Relaxed structures: amorphous Al46Si42Ca12 oxynitride with 17% N

A learned potential made each cell by melting and quenching, and DFT then relaxed it at 0 K.

A cell of the glass, with its volume free (Al18Ca5N10O49Si16), relaxed in r2SCAN+rVV10:
98
Lattice="10.7082 0 0 0 10.7082 0 0 0 10.7082" pbc="T T T"
O 10.166 3.888 0.3
Si 0.422 5.272 0.422
O 4.617 10.082 0.382
O 6.475 1.799 0.73
Al 5.486 3.222 0.811
O 4.21 5.681 0.751
O 5.733 7.72 0.778
O 3.775 3.079 0.936
Al 3.01 9.777 1.041
N 10.63 6.711 1.106
Al 6.01 0.105 1.221
O 1.731 4.784 1.181
O 8.911 1.671 1.338
Al 7.444 8.076 1.313
Al 1.313 7.987 1.357
Si 3.236 4.434 1.584
Si 4.51 7.053 1.728
Al 9.977 2.909 1.886
O 2.267 0.292 1.956
N 3.176 8.056 1.956
O 6.986 9.633 2.207
O 6.051 4.024 2.274
O 0.865 2.597 2.502
O 5.234 0.882 2.617
Si 9.996 7.142 2.707
N 8.343 7.482 2.772
Ca 7.35 2.151 3.001
O 5.382 6.551 3.03
N 0.376 8.511 2.956
Si 1.669 1.298 3.063
O 8.961 3.707 3.079
N 3.532 4.727 3.19
Si 5.196 4.92 3.399
Al 7.756 8.97 3.684
O 10.36 5.943 3.773
O 3.01 1.869 3.867
Si 4.41 1.079 3.962
N 0.763 0.506 4.222
Si 0.03 9.674 4.198
Ca 2.643 8.418 4.273
Al 9.204 4.789 4.409
O 9.106 9.807 4.429
O 4.166 10.212 4.527
Ca 1.676 4.665 4.563
O 5.866 4.531 4.811
O 5.441 1.841 4.933
O 6.652 9.318 5.041
O 2.06 6.729 5.401
O 7.979 2.296 5.562
Al 6.385 3.091 5.643
O 10.319 3.99 5.586
O 0.792 9.247 5.638
Si 5.181 9.568 5.647
O 8.155 5.223 5.85
Al 1.093 0.295 6.111
O 4.532 8.216 6.233
Al 9.549 2.594 6.397
Ca 8.018 10.662 6.371
O 2.704 0.825 6.705
Si 1.4 6.751 6.841
O 5.275 10.689 6.828
N 10.216 0.989 6.865
O 10.495 6.67 6.968
Al 9.553 5.198 7.076
O 1.766 5.144 7.218
O 6.295 3.623 7.325
Al 7.055 5.323 7.32
Si 3.955 0.538 7.674
Al 5.123 7.677 7.805
O 9.523 3.587 7.919
O 5.572 5.992 7.908
O 1.835 7.854 7.988
O 8.386 5.879 8.287
Si 10.112 0.183 8.364
N 8.943 9.688 8.382
O 0.916 10.258 8.382
O 4.655 1.807 8.466
O 3.478 9.959 8.638
Si 5.976 2.764 8.705
Si 1.859 4.508 8.705
N 6.238 8.812 8.682
O 1.271 3.041 8.929
O 7.338 1.984 8.999
Si 2.009 9.191 8.961
Ca 9.9 7.415 9.12
O 3.336 4.613 9.18
O 4.162 7.362 9.339
Al 10.319 2.965 9.359
Si 7.671 9.27 9.39
O 0.781 5.534 9.545
Al 4.656 5.597 9.537
O 9.779 1.288 9.604
O 5.741 3.961 9.862
Al 5.049 8.714 10.058
Al 8.056 1.344 10.52
O 8.229 8.112 10.465
O 7.3 10.439 10.516
N 1.78 8.98 10.588

A cell of the glass, with its volume free (Al18Ca4N10O50Si17), relaxed in r2SCAN+rVV10:
99
Lattice="10.6828 0 0 0 10.6828 0 0 0 10.6828" pbc="T T T"
Si 6.145 6.375 0.013
N 10.438 1.228 0.123
O 6.628 4.753 0.056
O 2.603 7.608 0.092
O 0.017 6.555 0.465
O 1.788 10.528 0.614
Si 1.434 1.473 0.654
O 6.391 10.083 0.719
Si 1.544 6.499 0.79
O 9.886 9.114 0.78
O 7.692 2.085 0.852
Ca 3.792 9.574 0.984
Al 6.876 3.559 1.403
N 6.146 7.194 1.437
Al 9.238 1.589 1.502
O 5.363 2.917 1.879
Si 6.517 8.891 1.907
Si 9.413 9.342 2.314
O 3.955 0.723 2.37
N 1.459 1.887 2.398
O 1.86 6.333 2.398
O 9.379 0.284 2.6
O 9.606 2.928 2.576
O 7.33 4.699 2.588
N 7.923 8.809 2.764
O 5.16 9.062 2.893
Si 5.079 1.87 3.04
Al 6.331 6.092 2.956
Si 2.762 1.312 3.367
Si 0.324 2.721 3.352
O 10.529 8.909 3.458
O 0.747 4.257 3.632
O 4.729 5.862 3.621
Si 1.225 5.78 3.795
N 6.352 1.221 3.937
O 3.789 2.465 3.954
Ca 8.863 4.676 4.161
O 10.477 6.476 4.226
O 7.287 6.382 4.416
O 2.286 0.366 4.56
Al 4.966 9.138 4.622
Ca 8.251 10.528 4.57
Si 10.427 8.03 4.829
O 10.633 2.15 4.864
Si 3.897 6.146 4.923
N 2.209 5.981 5.141
O 3.957 7.795 5.324
O 6.527 8.863 5.287
O 8.93 8.186 5.443
Si 5.84 1.131 5.536
Si 7.439 7.572 5.468
O 4.611 10.643 5.537
O 5.523 2.556 6.126
N 0.762 8.444 6.072
Al 2.898 0.336 6.24
O 4.226 5.135 6.189
O 1.878 3.233 6.287
Si 0.644 2.196 6.372
O 6.985 0.491 6.529
O 8.76 4.639 6.502
Al 2.435 7.863 6.491
O 1.195 0.724 6.843
Al 2.294 4.934 6.785
O 9.406 10.597 6.793
Al 5.039 3.863 7.003
N 7.045 6.915 7.006
O 2.855 9.442 7.223
Al 0.291 9.841 7.197
O 10.187 2.552 7.522
Si 7.735 5.441 7.51
Si 8.063 0.075 7.7
O 3.779 1.047 7.653
O 2.75 6.616 7.776
Al 9.972 4.37 8.015
O 6.459 4.47 7.979
O 1.021 4.783 8.074
Si 6.627 8.057 8.222
O 7.752 9.215 8.216
O 5.159 8.657 8.282
Al 4.112 10.056 8.312
O 4.031 3.692 8.456
O 8.858 5.642 8.672
O 0.163 9.439 8.912
N 8.062 1.045 9.067
Al 3.813 1.851 9.293
Al 9.63 1.988 9.306
Al 5.471 4.073 9.506
Al 3.145 6.468 9.481
O 6.999 7.258 9.62
O 10.191 3.639 9.705
Al 1.309 3.91 9.687
O 4.787 5.91 9.837
Ca 9.434 7.599 9.753
O 4.206 0.108 9.873
O 5.534 2.314 9.896
N 2.241 2.399 10.178
Al 6.713 0.983 10.423
O 2.172 5.261 10.483
Al 0.255 10.11 10.504

A cell of the glass, with its volume free (Al18Ca5N10O49Si16), relaxed in r2SCAN+rVV10:
98
Lattice="10.6016 0 0 0 10.6016 0 0 0 10.6016" pbc="T T T"
Al 10.308 2.893 0.15
O 3.847 6.977 0.237
Ca 0.785 10.239 0.158
Al 2.164 7.495 0.32
Al 4.732 2.399 0.428
O 6.273 1.415 0.475
O 8.272 6.187 0.45
O 5.404 4.067 0.624
O 8.755 2.374 0.821
O 6.057 8.45 0.801
Al 4.25 5.333 0.938
O 0.95 6.32 1.02
Si 1.646 4.755 1.13
Al 9.755 6.909 1.205
O 2.256 8.974 1.267
Si 7.54 1.543 1.489
N 0.561 3.587 1.681
O 8.056 10.579 1.665
O 3.993 2.203 1.976
Ca 7.39 4.536 1.985
O 2.923 5.076 2.215
O 5.319 6.312 2.315
Si 5.643 7.976 2.307
O 8.973 8.121 2.28
O 10.556 10.135 2.425
O 9.433 5.799 2.589
Si 9.04 9.693 2.658
O 7.093 2.299 2.849
O 4.325 8.812 2.759
Si 2.828 9.379 2.77
N 2.589 0.351 3.337
Si 0.562 2.955 3.302
Si 3.358 1.864 3.393
N 6.731 8.012 3.613
Al 8.35 6.942 3.687
O 1.718 8.708 3.821
O 0.06 1.548 3.858
N 2.206 3.11 3.923
Si 2.8 4.75 3.886
Al 10.463 5.532 3.987
Al 0.862 10.599 3.969
N 7.316 5.443 4.234
Al 5.562 6.095 4.244
O 8.605 9.755 4.238
Al 6.258 1.749 4.304
O 10.182 3.869 4.258
O 6.212 0.052 4.412
N 1.611 5.789 4.425
O 4.536 2.019 4.544
O 4.311 4.764 4.465
O 9.949 7.091 4.736
Si 7.03 9.318 4.676
Al 1.153 7.474 4.92
O 4.437 7.243 5.027
O 7.036 2.62 5.669
Al 7.539 4.427 5.719
O 0.816 10.33 5.803
O 6.815 8.843 6.208
Ca 0.401 3.104 6.258
Si 3.832 7.834 6.342
Ca 4.475 3.315 6.428
N 2.076 7.953 6.534
O 4.063 9.53 6.499
O 9.064 4.237 6.706
O 6.161 4.97 6.674
Al 2.3 9.896 6.768
O 9.485 1.47 6.952
Al 7.758 1.8 7.146
Al 5.742 9.738 7.279
Al 0 0.252 7.413
O 6.642 0.572 7.646
O 4.44 7.188 7.669
N 2.129 3.019 7.92
O 10.412 7.517 7.936
O 1.711 5.643 7.988
Al 5.373 5.751 7.965
Si 1.434 7.22 7.977
N 1.732 0.268 8.17
Si 8.767 4.123 8.333
O 4.166 4.589 8.301
O 7.665 2.957 8.466
O 8.156 5.608 8.516
Si 2.595 4.434 8.728
O 9.715 9.99 8.721
O 5.375 9.262 8.937
Si 2.196 1.707 9
Si 9.648 8.414 9.046
O 8.047 8.09 9.163
O 1.967 8.004 9.278
O 9.981 3.937 9.376
O 6.03 6.476 9.496
Si 7.644 6.574 9.646
O 3.63 1.697 9.814
Ca 7.08 10.297 9.85
Al 5.069 7.943 9.995
O 0.914 1.76 10.14
N 2.627 4.599 10.412
O 10.2 8.188 10.556

A cell of the glass, with its volume free (Al18Ca5N10O49Si16), relaxed in r2SCAN+rVV10:
98
Lattice="10.5638 0 0 0 10.5638 0 0 0 10.5638" pbc="T T T"
N 0.26 3.561 -0.001
Al 9.75 0.218 0.156
Si 1.232 2.237 0.438
O 8.085 5.226 0.352
O 5.971 3.533 0.607
Si 6.543 5.116 0.682
O 8.842 1.501 0.884
Al 9.616 4.555 1.014
O 7.932 8.379 1.134
Si 1.638 6.074 1.171
O 10.264 9.48 1.172
O 3.046 5.197 1.335
O 4.413 8.225 1.329
Ca 6.077 10.164 1.79
O 4.359 1.169 1.945
N 1.25 1.526 1.958
N 0.196 5.623 2.032
Al 5.372 2.542 2.054
O 5.988 5.51 2.208
N 1.871 7.452 2.196
Si 9.125 8.973 2.176
Si 8.439 2.117 2.305
O 8.769 3.716 2.318
Al 2.83 0.707 2.567
O 6.865 1.898 2.611
Si 3.397 8.114 2.639
Al 4.152 5.315 2.69
O 8.362 10.187 2.924
Si 0.513 6.944 3.117
O 3.118 9.629 3.148
O 4.352 3.596 3.185
N 9.777 8.01 3.449
O 6.379 8.365 3.377
O 9.376 1.738 3.595
Al 6.35 6.617 3.562
Al 0.662 1.668 3.716
N 4.139 6.869 3.665
O 2.589 1.746 4.085
Ca 9.698 4.379 4.281
O 0.457 0.053 4.492
Al 9.103 0.117 4.548
N 7.973 6.343 4.508
O 5.758 0.029 4.557
Si 3.566 2.972 4.566
O 0.854 6.294 4.644
Si 6.429 9.123 4.827
O 5.768 5.45 5.041
Si 8.842 7.767 4.952
O 0.455 2.697 5.247
O 2.824 4.205 5.242
O 4.73 2.286 5.446
N 8.035 9.242 5.36
Al 4.544 6.724 5.482
Al 1.785 10.209 5.653
Si 4.897 0.707 5.797
Si 7.244 5.441 5.777
O 5.474 8.215 5.832
O 1.769 8.481 5.756
O 8.065 4.021 5.961
Si 0.792 7.257 6.041
O 3.505 10.472 5.95
O 9.118 1.078 6.099
N 9.732 7.383 6.364
Si 10.562 1.749 6.517
Al 2.562 5.03 6.778
O 3.903 6.091 6.918
O 5.714 0.398 7.142
N 1.072 0.595 7.112
O 7.294 6.092 7.245
O 1.441 6.472 7.333
Al 8.565 3.675 7.638
Ca 7.794 0.356 7.704
O 10.127 2.763 7.73
Al 8.878 6.622 7.832
Ca 4.499 9.153 7.76
O 1.99 4.087 8.101
O 9.563 5.04 8.276
Si 1.484 0 8.637
O 7.593 2.641 8.596
O 4.723 2.897 8.789
Al 0.397 4.013 8.799
O 1.144 8.987 8.774
O 3.092 0.148 8.925
Al 1.892 7.427 8.901
O 8.703 7.539 9.244
O 3.599 7.644 9.209
Al 3.989 1.484 9.592
Al 6.218 2.499 9.594
Ca 3.592 4.566 9.655
O 6.242 8.61 9.724
O 8.49 10.067 9.682
O 0.658 0.857 9.876
O 1.45 6.256 10.129
Si 7.857 8.591 10.054
O 5.609 0.98 10.225
O 5.524 5.939 10.3
Al 4.912 7.598 10.337
O 2.752 2.423 10.439

A cell of the glass, with its volume free (Al18Ca4N10O50Si17), relaxed in r2SCAN+rVV10:
99
Lattice="10.5423 0 0 0 10.5423 0 0 0 10.5423" pbc="T T T"
Al 4.62 6.691 0.175
O 7.659 2.309 0.34
O 3.91 8.253 0.302
O 6.762 4.678 0.564
Al 4.869 9.669 0.826
O 5.541 0.838 1.085
N 1.33 3.742 1.149
Si 0.097 4.868 1.106
O 0.727 1.082 1.25
O 9.197 4.12 1.286
O 7.869 6.686 1.279
Si 7.654 3.578 1.353
Al 9.446 7.544 1.426
O 6.364 8.994 1.653
N 0.247 6.375 1.817
O 5.097 6.395 1.913
Si 1.487 2.337 2.106
Al 4.4 1.161 2.332
O 3.093 2.216 2.31
Al 6.518 7.331 2.269
O 9.248 8.974 2.345
O 3.773 10.044 2.294
Al 7.651 9.511 2.843
O 7.104 3.236 2.89
O 1.748 8.468 3.016
Si 1.288 6.88 3.071
O 2.552 5.925 3.256
N 7.904 0.589 3.495
Al 4.242 6.257 3.509
O 0.9 2.112 3.581
Si 3.144 9.155 3.559
Ca 10.22 0.213 3.682
O 5.238 1.442 3.811
Si 6.843 1.756 3.868
O 7.106 7.946 3.853
O 4.257 8.012 3.876
O 8.256 5.473 4.03
O 0.198 6.907 4.309
Al 6.887 4.325 4.614
N 5.352 5.335 4.641
Si 9.674 5.765 4.835
Ca 3.051 2.045 4.915
N 3.053 10.18 4.894
O 6.85 2.652 5.276
O 10.499 4.497 5.262
Al 7.267 6.734 5.319
Ca 5.42 9.321 5.513
O 9.35 9.595 5.836
O 2.824 4.007 5.963
O 9.057 6.84 5.951
O 7.402 5.047 6.239
Al 4.274 5.092 6.191
O 7.085 0.326 6.314
Al 10.221 8.147 6.267
N 1.458 8.416 6.338
Si 2.204 9.917 6.327
O 1.188 0.741 6.393
O 3.379 6.559 6.415
Al 1.185 4.316 6.518
O 6.444 7.579 6.539
O 4.617 1.311 6.919
Al 6.379 1.805 7.022
Si 8.39 10.253 7.002
Si 2.146 7.131 7.236
O 0.308 3.071 7.442
O 0.917 5.902 7.428
O 9.352 0.95 7.596
Si 0.368 1.472 7.583
Si 7.019 4.637 7.754
N 5.263 4.655 7.787
O 5.149 9.253 7.796
O 2.925 10.136 7.808
O 7.38 3.038 7.899
O 10.18 8.003 8.095
Si 4.603 0.195 8.214
Al 6.416 8.12 8.196
N 7.939 9.222 8.299
O 6.108 0.94 8.72
O 2.733 3.672 8.714
O 2.538 7.496 8.74
Al 10.045 6.287 8.762
N 8.251 5.399 8.893
Si 4.287 4.095 9.063
O 0.806 1.308 9.16
Ca 9.174 3.005 9.233
Si 9.274 8.86 9.214
Al 2.943 9.021 9.481
N 6.135 7.017 9.701
O 4.116 10.432 9.81
O 0.353 5.171 9.946
O 4.944 3.013 10.021
Al 2.063 4.422 10.136
O 9.67 10.164 10.11
Al 6.082 1.76 10.248
O 3.683 5.282 10.208
O 9.427 7.55 10.197
Si 7.335 6.015 10.288
Si 0.621 0.239 10.405
O 1.557 9.529 10.367

A cell of the glass, with its volume free (Al19Ca5N11O51Si17), relaxed in r2SCAN+rVV10:
103
Lattice="10.7777 0 0 0 10.7777 0 0 0 10.7777" pbc="T T T"
O 10.757 3.528 0.005
O 9.082 5.856 0.013
Si 4.535 8.786 0.09
O 2.997 9.23 0.117
O 5.976 2.11 0.23
Si 4.904 0.959 0.624
Si 6.087 6.407 0.592
N 4.716 7.342 0.905
N 8.825 8.974 0.901
O 5.531 10.091 0.85
N 6.201 4.692 0.954
Si 8.603 1.41 1.097
Al 10.528 9.951 1.23
O 8.563 3.01 1.252
Al 8.816 7.081 1.291
O 1.876 2.359 1.364
O 10.049 0.817 1.493
Al 0.663 3.532 1.708
Al 7.213 9.643 1.668
O 7.134 7.028 1.756
O 0.846 8.828 1.934
O 7.446 0.645 2.026
O 4.186 1.106 2.096
O 1.257 5.106 2.087
Ca 3.103 6.32 2.302
Si 2.715 1.772 2.59
Si 6.387 4.309 2.634
O 9.925 6.776 2.623
O 6.047 2.778 3.063
Si 0.139 8.066 3.154
O 1.974 0.543 3.333
O 5.177 5.208 3.341
O 10.467 3.705 3.419
O 6.879 9.294 3.371
O 7.784 4.584 3.451
Al 0.228 5.519 3.517
Al 6.787 1.31 3.673
O 2.893 2.899 3.74
Ca 3.782 10.178 3.835
N 1.28 7.06 3.912
Ca 5.945 7.193 3.893
N 9.961 9.144 4.011
Al 8.841 3.388 4.239
O 3.761 7.911 4.179
N 8.35 1.614 4.518
Al 8.22 9.055 4.476
O 5.505 0.838 4.833
Ca 4.691 3.519 4.803
Ca 1.222 1.91 5.043
O 7.927 7.349 5.043
Si 2.362 7.686 5.027
O 10.2 5.799 5.294
Al 10.74 9.509 5.614
N 1.76 9.149 5.757
O 3.021 0.716 6.019
Si 8.739 0.854 5.976
O 9.041 3.619 6.019
Si 9.108 6.787 5.994
O 8.065 10.061 5.976
O 10.369 0.424 6.058
O 2.544 6.616 6.224
O 1.127 3.954 6.323
Al 4.834 0.558 6.412
O 9.765 8.207 6.587
O 6.317 3.656 6.686
Al 10.297 4.589 6.723
O 3.655 3.858 6.802
Si 2.749 10.044 6.795
N 4.399 9.578 6.86
O 8.753 5.835 7.307
Al 7.868 3.365 7.429
O 6.691 8.247 7.366
N 8.205 1.548 7.474
Si 2.229 3.998 7.538
Al 8.285 8.887 7.511
O 4.681 1.603 7.834
Al 5.023 3.37 7.772
Si 2.784 6.783 7.826
O 4.388 7.018 7.933
Si 5.194 8.443 7.881
O 2.258 10.571 8.326
O 10.337 4.045 8.41
O 2.226 5.382 8.404
O 1.969 7.972 8.521
O 8.957 10.117 8.607
N 1.965 2.745 8.672
Al 3.144 1.349 8.806
Si 8.916 0.958 8.864
O 8.801 7.747 8.926
O 10.423 1.491 9.146
Al 8.132 6.1 9.13
Si 0.391 2.927 9.264
O 4.965 3.907 9.39
N 7.711 3.943 9.354
O 5.184 9.029 9.399
Al 1.853 9.311 9.61
O 6.613 6.565 9.861
Al 9.393 8.994 9.923
O 3.762 0.911 10.323
O 8.219 0.978 10.337
O 0.246 9.583 10.269
Si 6.225 3.643 10.353
Al 9.02 4.089 10.695
